Relaxed structures from a DFT study of the coincidence interface of Al(111) with Al2-terminated α-Al2O3(0001)

They can include metastable forms and reference structures, such as a clean host or a free molecule. Learned potentials proposed many of the starting structures, and made any amorphous part.

A slab (Al112O48), relaxed in r2SCAN with the first 32 atoms held:
160
Lattice="8.4746 4.8928 0 -8.4746 4.8928 0 0 0 35.8912" pbc="T T F"
O -1.29 0.753 14.204
O -5.527 3.199 14.204
O -2.948 3.176 14.204
O 2.947 3.199 14.204
O -0.02 3.4 14.204
O -7.185 5.623 14.204
O -1.29 5.645 14.204
O 1.29 5.623 14.204
O -4.257 5.846 14.204
O 4.218 5.846 14.204
O -2.948 8.069 14.204
O -0.02 8.293 14.204
Al 1.406 2.443 14.989
Al -2.832 4.889 14.989
Al 5.643 4.889 14.989
Al 1.406 7.336 14.989
Al 4.231 2.443 15.507
Al -0.007 4.889 15.507
Al 8.468 4.889 15.507
Al 4.231 7.336 15.507
Al 1.406 2.443 17.587
Al -2.832 4.889 17.587
Al 5.643 4.889 17.587
Al 1.406 7.336 17.587
Al -1.419 2.443 17.861
Al -5.656 4.889 17.861
Al 2.818 4.889 17.861
Al -1.419 7.336 17.861
Al 4.231 2.443 17.996
Al -0.007 4.889 17.996
Al 8.468 4.889 17.996
Al 4.231 7.336 17.996
Al 4.231 2.443 6.307
Al -0.007 4.889 6.307
Al 8.468 4.889 6.307
Al 4.231 7.336 6.307
Al -1.419 2.443 6.94
Al -5.656 4.889 6.94
Al 2.818 4.889 6.94
Al -1.419 7.336 6.94
O 0.006 1.502 7.787
O 2.921 1.701 7.787
O -4.231 3.948 7.787
O 4.243 3.948 7.787
O -1.317 4.148 7.787
O 1.291 4.126 7.787
O 7.158 4.148 7.787
O 0.006 6.395 7.787
O -2.947 6.572 7.787
O 2.921 6.594 7.787
O 5.528 6.572 7.787
O 1.291 9.019 7.787
Al 1.406 2.443 8.57
Al -2.832 4.889 8.57
Al 5.643 4.889 8.57
Al 1.406 7.336 8.57
Al 4.231 2.443 9.051
Al -0.007 4.889 9.051
Al 8.468 4.889 9.051
Al 4.231 7.336 9.051
O 1.402 0.948 9.926
O 0.113 3.194 9.926
O 2.702 3.187 9.926
O -2.836 3.395 9.926
O 5.639 3.395 9.926
O -4.124 5.64 9.926
O -1.535 5.633 9.926
O 4.351 5.64 9.926
O 6.94 5.633 9.926
O 1.402 5.841 9.926
O 0.113 8.087 9.926
O 2.702 8.08 9.926
Al -1.419 2.443 10.698
Al -5.656 4.889 10.698
Al 2.818 4.889 10.698
Al -1.419 7.336 10.698
Al 1.406 2.443 11.213
Al -2.832 4.889 11.213
Al 5.643 4.889 11.213
Al 1.406 7.336 11.213
O -2.709 1.692 12.068
O -0.124 1.701 12.068
O -1.424 3.935 12.068
O -6.946 4.139 12.068
O -4.361 4.148 12.068
O 1.528 4.139 12.068
O 4.113 4.148 12.068
O -5.662 6.382 12.068
O 2.813 6.382 12.068
O -2.709 6.585 12.068
O -0.124 6.594 12.068
O -1.424 8.828 12.068
Al 4.231 2.443 12.829
Al -0.007 4.889 12.829
Al 8.468 4.889 12.829
Al 4.231 7.336 12.829
Al -1.419 2.443 13.359
Al -5.656 4.889 13.359
Al 2.818 4.889 13.359
Al -1.419 7.336 13.359
Al 0.002 1.65 20.184
Al 2.794 1.624 20.184
Al -4.235 4.096 20.184
Al -1.443 4.071 20.184
Al 1.421 4.055 20.184
Al 4.24 4.096 20.184
Al 7.032 4.071 20.184
Al -2.817 6.501 20.184
Al 0.002 6.543 20.184
Al 2.794 6.517 20.184
Al 5.658 6.501 20.184
Al 1.421 8.948 20.184
Al -1.412 0.819 22.483
Al -2.829 3.249 22.483
Al -5.65 3.265 22.483
Al -0.016 3.261 22.483
Al 2.825 3.265 22.483
Al -7.066 5.696 22.483
Al -4.253 5.708 22.483
Al -1.412 5.712 22.483
Al 1.408 5.696 22.483
Al 4.221 5.708 22.483
Al -2.829 8.142 22.483
Al -0.016 8.154 22.483
Al -1.419 2.443 24.782
Al 1.406 2.443 24.805
Al 4.231 2.443 24.795
Al -5.656 4.889 24.782
Al -2.832 4.889 24.805
Al -0.007 4.889 24.795
Al 2.818 4.889 24.782
Al 5.643 4.889 24.805
Al 8.468 4.889 24.795
Al -1.419 7.336 24.782
Al 1.406 7.336 24.805
Al 4.231 7.336 24.795
Al -0.006 1.626 27.093
Al 2.819 1.628 27.093
Al -4.244 4.073 27.093
Al -1.418 4.075 27.093
Al 1.405 4.074 27.093
Al 4.231 4.073 27.093
Al 7.057 4.075 27.093
Al -2.833 6.521 27.093
Al -0.006 6.519 27.093
Al 2.819 6.521 27.093
Al 5.642 6.521 27.093
Al 1.405 8.967 27.093
Al 1.403 0.816 29.43
Al -2.835 3.262 29.43
Al -0.002 3.259 29.43
Al 2.817 3.254 29.43
Al 5.64 3.262 29.43
Al -4.239 5.706 29.43
Al -1.421 5.7 29.43
Al 1.403 5.709 29.43
Al 4.236 5.706 29.43
Al 7.054 5.7 29.43
Al 2.817 8.147 29.43
Al -0.002 8.152 29.43

A periodic cell (Al160O120), relaxed in r2SCAN with the first 32 atoms held:
280
Lattice="8.4746 4.8928 -0.0004 -8.4746 4.8928 -0.0003 -4.2377 7.3365 37.7775" pbc="T T T"
Al 1.405 2.437 1.055
Al -2.832 4.884 1.055
Al 5.642 4.884 1.055
Al 1.405 7.33 1.055
Al -1.42 2.437 1.328
Al -5.657 4.884 1.328
Al 2.817 4.884 1.328
Al -1.42 7.33 1.328
Al -0.008 4.884 1.464
Al -4.245 7.33 1.464
Al 4.23 7.33 1.463
Al -0.008 9.777 1.463
O -5.528 8.086 35.449
O -2.948 8.064 35.449
O -9.766 10.533 35.449
O -7.186 10.51 35.449
O -1.291 10.533 35.449
O 1.289 10.51 35.449
O -4.258 10.734 35.449
O -5.528 12.979 35.449
O -2.948 12.956 35.449
O -8.495 13.18 35.449
O -0.021 13.18 35.449
O -4.258 15.626 35.449
Al -2.832 9.777 36.233
Al -7.07 12.223 36.233
Al 1.405 12.223 36.233
Al -2.832 14.669 36.233
Al -4.245 7.33 36.752
Al -8.482 9.777 36.752
Al -0.008 9.777 36.752
Al -4.245 12.223 36.752
Al 0.006 1.646 3.651
Al 1.42 4.045 3.651
Al -4.232 4.093 3.651
Al -1.448 4.067 3.651
Al 4.243 4.093 3.651
Al -5.685 6.514 3.651
Al -2.818 6.491 3.651
Al 0.006 6.539 3.651
Al 2.79 6.514 3.651
Al 5.657 6.491 3.651
Al 1.42 8.938 3.651
Al -1.448 8.96 3.651
Al -2.83 3.25 5.948
Al -0.012 3.252 5.948
Al 2.819 3.257 5.948
Al -7.067 5.696 5.948
Al -4.249 5.698 5.948
Al -1.419 5.703 5.948
Al 1.408 5.696 5.948
Al 4.226 5.698 5.948
Al 7.056 5.703 5.948
Al -2.83 8.142 5.948
Al -0.012 8.145 5.948
Al 2.819 8.15 5.948
Al -1.42 2.437 8.264
Al -5.657 4.884 8.264
Al -2.832 4.884 8.269
Al -0.008 4.884 8.265
Al 2.817 4.884 8.264
Al -7.07 7.33 8.269
Al -4.245 7.33 8.265
Al -1.42 7.33 8.264
Al 1.405 7.33 8.269
Al 4.23 7.33 8.265
Al -2.832 9.777 8.269
Al -0.008 9.777 8.265
Al -4.247 4.064 10.559
Al -1.415 4.069 10.559
Al 1.402 4.072 10.559
Al -8.484 6.51 10.558
Al -5.652 6.515 10.558
Al -2.835 6.519 10.558
Al -0.009 6.51 10.559
Al 2.822 6.515 10.559
Al 5.639 6.519 10.559
Al -4.247 8.957 10.558
Al -1.415 8.962 10.558
Al 1.402 8.965 10.558
Al -4.25 5.656 12.864
Al -1.455 5.725 12.864
Al 1.445 5.716 12.864
Al -8.488 8.103 12.864
Al -0.013 8.103 12.864
Al -5.692 8.172 12.864
Al -2.792 8.163 12.864
Al 2.783 8.172 12.864
Al 5.682 8.163 12.864
Al -4.25 10.549 12.864
Al -1.455 10.618 12.864
Al 1.445 10.609 12.863
Al -0.008 4.884 14.918
Al -4.245 7.33 14.917
Al 4.23 7.33 14.917
Al -0.008 9.777 14.917
Al -1.42 7.33 15.265
Al -5.657 9.777 15.265
Al 2.817 9.777 15.265
Al -1.42 12.223 15.264
O -1.304 4.133 16.192
O -0.009 6.382 16.192
O -5.541 6.579 16.192
O -2.946 6.583 16.192
O 2.933 6.579 16.192
O -4.247 8.828 16.192
O 4.228 8.828 16.192
O -7.184 9.029 16.192
O -1.304 9.026 16.192
O 1.291 9.029 16.192
O -0.009 11.275 16.191
O -2.946 11.476 16.191
Al -2.832 4.884 16.971
Al -7.07 7.33 16.971
Al 1.405 7.33 16.971
Al -2.832 9.777 16.971
Al -0.008 4.884 17.53
Al -4.245 7.33 17.53
Al 4.23 7.33 17.53
Al -0.008 9.777 17.53
O -4.123 5.631 18.333
O -1.54 5.628 18.333
O 1.403 5.839 18.333
O -8.36 8.077 18.333
O -5.778 8.074 18.333
O 0.115 8.077 18.333
O 2.697 8.074 18.333
O -2.834 8.286 18.333
O 5.64 8.286 18.333
O -4.123 10.524 18.333
O -1.54 10.52 18.333
O 1.403 10.732 18.333
Al -1.42 7.33 19.128
Al -5.657 9.777 19.128
Al 2.817 9.777 19.128
Al -1.42 12.223 19.128
Al -2.832 4.884 19.64
Al -7.07 7.33 19.639
Al 1.405 7.33 19.64
Al -2.832 9.777 19.639
O -5.658 6.375 20.47
O -2.711 6.584 20.47
O -0.128 6.585 20.47
O -9.895 8.822 20.47
O -1.421 8.822 20.47
O -6.949 9.03 20.47
O -4.365 9.031 20.47
O 1.526 9.03 20.47
O 4.109 9.031 20.47
O -5.658 11.268 20.47
O -2.711 11.477 20.47
O -0.128 11.478 20.47
Al -4.245 7.33 21.27
Al -8.482 9.777 21.27
Al -0.008 9.777 21.269
Al -4.245 12.223 21.269
Al -1.42 7.33 21.781
Al -5.657 9.777 21.78
Al 2.817 9.777 21.78
Al -1.42 12.223 21.78
O -1.299 5.63 22.61
O -4.246 5.839 22.61
O -5.536 8.077 22.61
O -2.953 8.075 22.61
O 2.939 8.077 22.61
O -8.483 8.285 22.61
O -0.009 8.285 22.61
O -7.19 10.521 22.61
O -1.299 10.523 22.61
O 1.284 10.521 22.61
O -4.246 10.732 22.61
O -2.953 12.968 22.61
Al -2.832 4.884 23.408
Al -7.07 7.33 23.408
Al 1.405 7.33 23.408
Al -2.832 9.777 23.408
Al -4.245 7.33 23.921
Al -8.482 9.777 23.921
Al -0.008 9.777 23.921
Al -4.245 12.223 23.921
O -2.833 6.375 24.749
O -5.778 6.585 24.749
O 0.114 6.584 24.749
O -7.071 8.822 24.749
O 1.404 8.822 24.749
O -10.015 9.032 24.749
O -4.124 9.03 24.749
O -1.54 9.032 24.749
O 4.351 9.03 24.748
O -2.833 11.268 24.749
O -5.778 11.478 24.749
O 0.114 11.476 24.748
Al -1.42 7.33 25.547
Al -5.657 9.777 25.547
Al 2.817 9.777 25.547
Al -1.42 12.223 25.547
Al -2.832 9.777 26.06
Al -7.07 12.223 26.06
Al 1.405 12.223 26.06
Al -2.832 14.669 26.059
O -2.711 8.077 26.888
O -0.128 8.075 26.888
O -5.658 8.285 26.888
O -6.948 10.523 26.888
O -4.365 10.521 26.888
O 1.526 10.523 26.888
O 4.109 10.521 26.888
O -9.896 10.732 26.888
O -1.421 10.732 26.888
O -2.711 12.969 26.888
O -0.128 12.968 26.888
O -5.658 13.178 26.888
Al -4.245 7.33 27.687
Al -8.482 9.777 27.687
Al -0.008 9.777 27.687
Al -4.245 12.223 27.687
Al -1.42 7.33 28.199
Al -5.657 9.777 28.199
Al 2.817 9.777 28.199
Al -1.42 12.223 28.199
O -2.953 6.585 29.027
O -4.246 8.822 29.027
O -7.19 9.032 29.027
O -1.299 9.03 29.027
O 1.284 9.032 29.027
O -8.483 11.268 29.027
O -0.008 11.268 29.027
O -5.536 11.477 29.027
O -2.953 11.478 29.027
O 2.939 11.477 29.027
O -4.246 13.714 29.027
O -1.299 13.923 29.027
Al -2.832 9.777 29.825
Al -7.07 12.223 29.825
Al 1.405 12.223 29.825
Al -2.832 14.669 29.825
Al -4.245 7.33 30.338
Al -8.482 9.777 30.338
Al -0.008 9.777 30.338
Al -4.245 12.223 30.338
O -5.777 8.075 31.167
O -2.833 8.285 31.167
O -10.015 10.522 31.167
O -4.124 10.523 31.167
O -1.54 10.522 31.167
O -7.071 10.731 31.167
O 1.404 10.731 31.167
O -8.361 12.97 31.167
O -5.777 12.968 31.167
O 0.113 12.97 31.167
O -2.833 13.178 31.167
O -4.124 15.416 31.167
Al -5.657 9.777 31.969
Al -9.895 12.223 31.969
Al -1.42 12.223 31.969
Al -5.657 14.669 31.969
Al -2.832 9.777 32.475
Al -7.07 12.223 32.475
Al 1.405 12.223 32.475
Al -2.832 14.669 32.475
O -1.423 8.823 33.307
O -6.948 9.028 33.306
O -4.363 9.033 33.306
O -5.661 11.269 33.306
O 2.814 11.269 33.307
O -11.185 11.474 33.306
O -8.601 11.48 33.306
O -2.711 11.474 33.306
O -0.126 11.48 33.306
O -1.423 13.715 33.306
O -6.948 13.92 33.306
O -4.363 13.926 33.306
Al -4.245 7.33 34.094
Al -8.482 9.777 34.094
Al -0.008 9.777 34.094
Al -4.245 12.223 34.094
Al -5.657 9.777 34.631
Al -9.895 12.223 34.631
Al -1.42 12.223 34.631
Al -5.657 14.669 34.631

A slab (Al160O120), relaxed in r2SCAN with the first 32 atoms held:
280
Lattice="8.4746 4.8928 0 -8.4746 4.8928 0 0 0 48.7342" pbc="T T F"
O -1.29 0.753 27.047
O -5.527 3.199 27.047
O -2.948 3.176 27.047
O 2.947 3.199 27.047
O -0.02 3.4 27.047
O -7.185 5.623 27.047
O -1.29 5.645 27.047
O 1.29 5.623 27.047
O -4.257 5.846 27.047
O 4.218 5.846 27.047
O -2.948 8.069 27.047
O -0.02 8.293 27.047
Al 1.406 2.443 27.832
Al -2.832 4.889 27.832
Al 5.643 4.889 27.832
Al 1.406 7.336 27.832
Al 4.231 2.443 28.35
Al -0.007 4.889 28.35
Al 8.468 4.889 28.35
Al 4.231 7.336 28.35
Al 1.406 2.443 30.43
Al -2.832 4.889 30.43
Al 5.643 4.889 30.43
Al 1.406 7.336 30.43
Al -1.419 2.443 30.704
Al -5.656 4.889 30.704
Al 2.818 4.889 30.704
Al -1.419 7.336 30.704
Al 4.231 2.443 30.839
Al -0.007 4.889 30.839
Al 8.468 4.889 30.839
Al 4.231 7.336 30.839
Al 4.231 2.443 6.358
Al -0.007 4.889 6.358
Al 8.468 4.889 6.358
Al 4.231 7.336 6.358
Al -1.419 2.443 6.962
Al -5.656 4.889 6.962
Al 2.818 4.889 6.962
Al -1.419 7.336 6.962
O 0.007 1.499 7.793
O 2.923 1.704 7.793
O -4.23 3.945 7.793
O 4.244 3.945 7.793
O 1.287 4.126 7.793
O -1.314 4.15 7.793
O 7.16 4.15 7.793
O 0.007 6.392 7.793
O -2.95 6.573 7.793
O 2.923 6.597 7.793
O 5.525 6.573 7.793
O 1.287 9.019 7.793
Al 1.406 2.443 8.594
Al -2.832 4.889 8.594
Al 5.643 4.889 8.594
Al 1.406 7.336 8.594
Al 4.231 2.443 9.085
Al -0.007 4.889 9.085
Al 8.468 4.889 9.085
Al 4.231 7.336 9.085
O 1.404 0.949 9.932
O 0.113 3.192 9.932
O 2.701 3.188 9.932
O -2.834 3.395 9.932
O 5.641 3.395 9.932
O -4.124 5.638 9.932
O -1.536 5.635 9.932
O 4.35 5.638 9.932
O 6.938 5.635 9.932
O 1.404 5.842 9.932
O 0.113 8.085 9.932
O 2.701 8.081 9.932
Al -1.419 2.443 10.725
Al -5.656 4.889 10.725
Al 2.818 4.889 10.725
Al -1.419 7.336 10.725
Al 1.406 2.443 11.24
Al -2.832 4.889 11.24
Al 5.643 4.889 11.24
Al 1.406 7.336 11.24
O -2.71 1.695 12.072
O -0.126 1.699 12.072
O -1.421 3.934 12.072
O -6.947 4.142 12.072
O -4.364 4.146 12.072
O 1.528 4.142 12.072
O 4.111 4.146 12.072
O -5.659 6.381 12.072
O 2.816 6.381 12.072
O -2.71 6.588 12.072
O -0.126 6.592 12.072
O -1.421 8.827 12.072
Al 4.231 2.443 12.863
Al -0.007 4.889 12.863
Al 8.468 4.889 12.863
Al 4.231 7.336 12.863
Al -1.419 2.443 13.377
Al -5.656 4.889 13.377
Al 2.818 4.889 13.377
Al -1.419 7.336 13.377
O -2.952 3.187 14.211
O 2.94 3.19 14.211
O -0.008 3.398 14.211
O -7.189 5.634 14.211
O -1.297 5.637 14.211
O 1.286 5.634 14.211
O 7.177 5.637 14.211
O -4.246 5.844 14.211
O 4.229 5.844 14.211
O -2.952 8.08 14.211
O 2.94 8.083 14.211
O -0.008 8.291 14.211
Al 1.406 2.443 15.002
Al -2.832 4.889 15.002
Al 5.643 4.889 15.002
Al 1.406 7.336 15.002
Al 4.231 2.443 15.515
Al -0.007 4.889 15.515
Al 8.468 4.889 15.515
Al 4.231 7.336 15.515
O 0.115 1.696 16.35
O 2.698 1.699 16.35
O 1.404 3.934 16.35
O -4.122 4.142 16.35
O -1.539 4.145 16.35
O 4.352 4.142 16.35
O 6.936 4.145 16.35
O -2.833 6.381 16.35
O 5.641 6.381 16.35
O 0.115 6.589 16.35
O 2.698 6.592 16.35
O 1.404 8.827 16.35
Al -1.419 2.443 17.141
Al -5.656 4.889 17.141
Al 2.818 4.889 17.141
Al -1.419 7.336 17.141
Al 1.406 2.443 17.654
Al -2.832 4.889 17.654
Al 5.643 4.889 17.654
Al 1.406 7.336 17.654
O -1.421 0.952 18.489
O -2.71 3.19 18.489
O -0.127 3.187 18.489
O -5.658 3.398 18.489
O 2.817 3.398 18.489
O -6.947 5.637 18.489
O -4.364 5.634 18.489
O 1.528 5.637 18.489
O 4.111 5.634 18.489
O -1.421 5.845 18.489
O -2.71 8.083 18.489
O -0.127 8.08 18.489
Al 4.231 2.443 19.28
Al -0.007 4.889 19.28
Al 8.468 4.889 19.28
Al 4.231 7.336 19.28
Al -1.419 2.443 19.793
Al -5.656 4.889 19.793
Al 2.818 4.889 19.793
Al -1.419 7.336 19.793
O -0.008 1.488 20.627
O -4.245 3.934 20.627
O 4.229 3.934 20.627
O -1.297 4.142 20.627
O 1.286 4.145 20.627
O -0.008 6.381 20.627
O -5.535 6.589 20.627
O -2.952 6.591 20.627
O 2.94 6.589 20.627
O 5.523 6.591 20.627
O -1.297 9.035 20.627
O 1.286 9.038 20.627
Al 1.406 2.443 21.419
Al -2.832 4.889 21.419
Al 5.643 4.889 21.419
Al 1.406 7.336 21.419
Al 4.231 2.443 21.932
Al -0.007 4.889 21.932
Al 8.468 4.889 21.932
Al 4.231 7.336 21.932
O 1.404 0.951 22.766
O 0.115 3.19 22.766
O 2.698 3.187 22.766
O -2.833 3.398 22.766
O 5.642 3.398 22.766
O -4.122 5.637 22.766
O -1.539 5.634 22.766
O 4.352 5.637 22.766
O 6.936 5.634 22.766
O 1.404 5.844 22.766
O 0.115 8.083 22.766
O 2.698 8.08 22.766
Al -1.419 2.443 23.561
Al -5.656 4.889 23.561
Al 2.818 4.889 23.561
Al -1.419 7.336 23.561
Al 1.406 2.443 24.069
Al -2.832 4.889 24.069
Al 5.643 4.889 24.069
Al 1.406 7.336 24.069
O -2.71 1.694 24.905
O -0.125 1.7 24.905
O -1.423 3.935 24.905
O -6.947 4.14 24.905
O -4.362 4.146 24.905
O 1.528 4.14 24.905
O 4.112 4.146 24.905
O -5.66 6.382 24.905
O 2.815 6.382 24.905
O -2.71 6.587 24.905
O -0.125 6.593 24.905
O -1.423 8.828 24.905
Al 4.231 2.443 25.688
Al -0.007 4.889 25.688
Al 8.468 4.889 25.688
Al 4.231 7.336 25.688
Al -1.419 2.443 26.223
Al -5.656 4.889 26.223
Al 2.818 4.889 26.223
Al -1.419 7.336 26.223
Al 0.002 1.649 33.029
Al 2.795 1.624 33.029
Al -4.235 4.096 33.029
Al -1.442 4.071 33.029
Al 1.42 4.055 33.029
Al 4.24 4.096 33.029
Al 7.032 4.071 33.029
Al -2.817 6.502 33.029
Al 0.002 6.542 33.029
Al 2.795 6.517 33.029
Al 5.658 6.502 33.029
Al 1.42 8.948 33.029
Al -1.412 0.819 35.329
Al -2.829 3.249 35.329
Al -5.65 3.265 35.329
Al -0.016 3.261 35.329
Al 2.825 3.265 35.329
Al -7.066 5.696 35.329
Al -4.253 5.707 35.329
Al -1.412 5.712 35.329
Al 1.408 5.696 35.329
Al 4.222 5.707 35.329
Al -2.829 8.142 35.329
Al -0.016 8.154 35.329
Al -1.419 2.443 37.629
Al 4.231 2.443 37.642
Al -5.656 4.889 37.629
Al -0.007 4.889 37.642
Al 2.818 4.889 37.629
Al 8.468 4.889 37.642
Al -1.419 7.336 37.629
Al 4.231 7.336 37.642
Al 1.406 2.443 37.651
Al -2.832 4.889 37.651
Al 5.643 4.889 37.651
Al 1.406 7.336 37.651
Al -0.006 1.626 39.941
Al 2.819 1.628 39.941
Al -4.244 4.073 39.941
Al -1.418 4.075 39.941
Al 1.405 4.074 39.941
Al 4.231 4.073 39.941
Al 7.057 4.075 39.941
Al -2.833 6.521 39.941
Al -0.006 6.519 39.941
Al 2.819 6.521 39.941
Al 5.642 6.521 39.941
Al 1.405 8.967 39.941
Al 1.402 0.816 42.28
Al -2.835 3.262 42.28
Al -0.002 3.26 42.28
Al 2.817 3.254 42.28
Al 5.64 3.262 42.28
Al -4.239 5.706 42.28
Al -1.42 5.7 42.28
Al 1.402 5.709 42.28
Al 4.236 5.706 42.28
Al 7.054 5.7 42.28
Al 2.817 8.147 42.28
Al -0.002 8.152 42.28
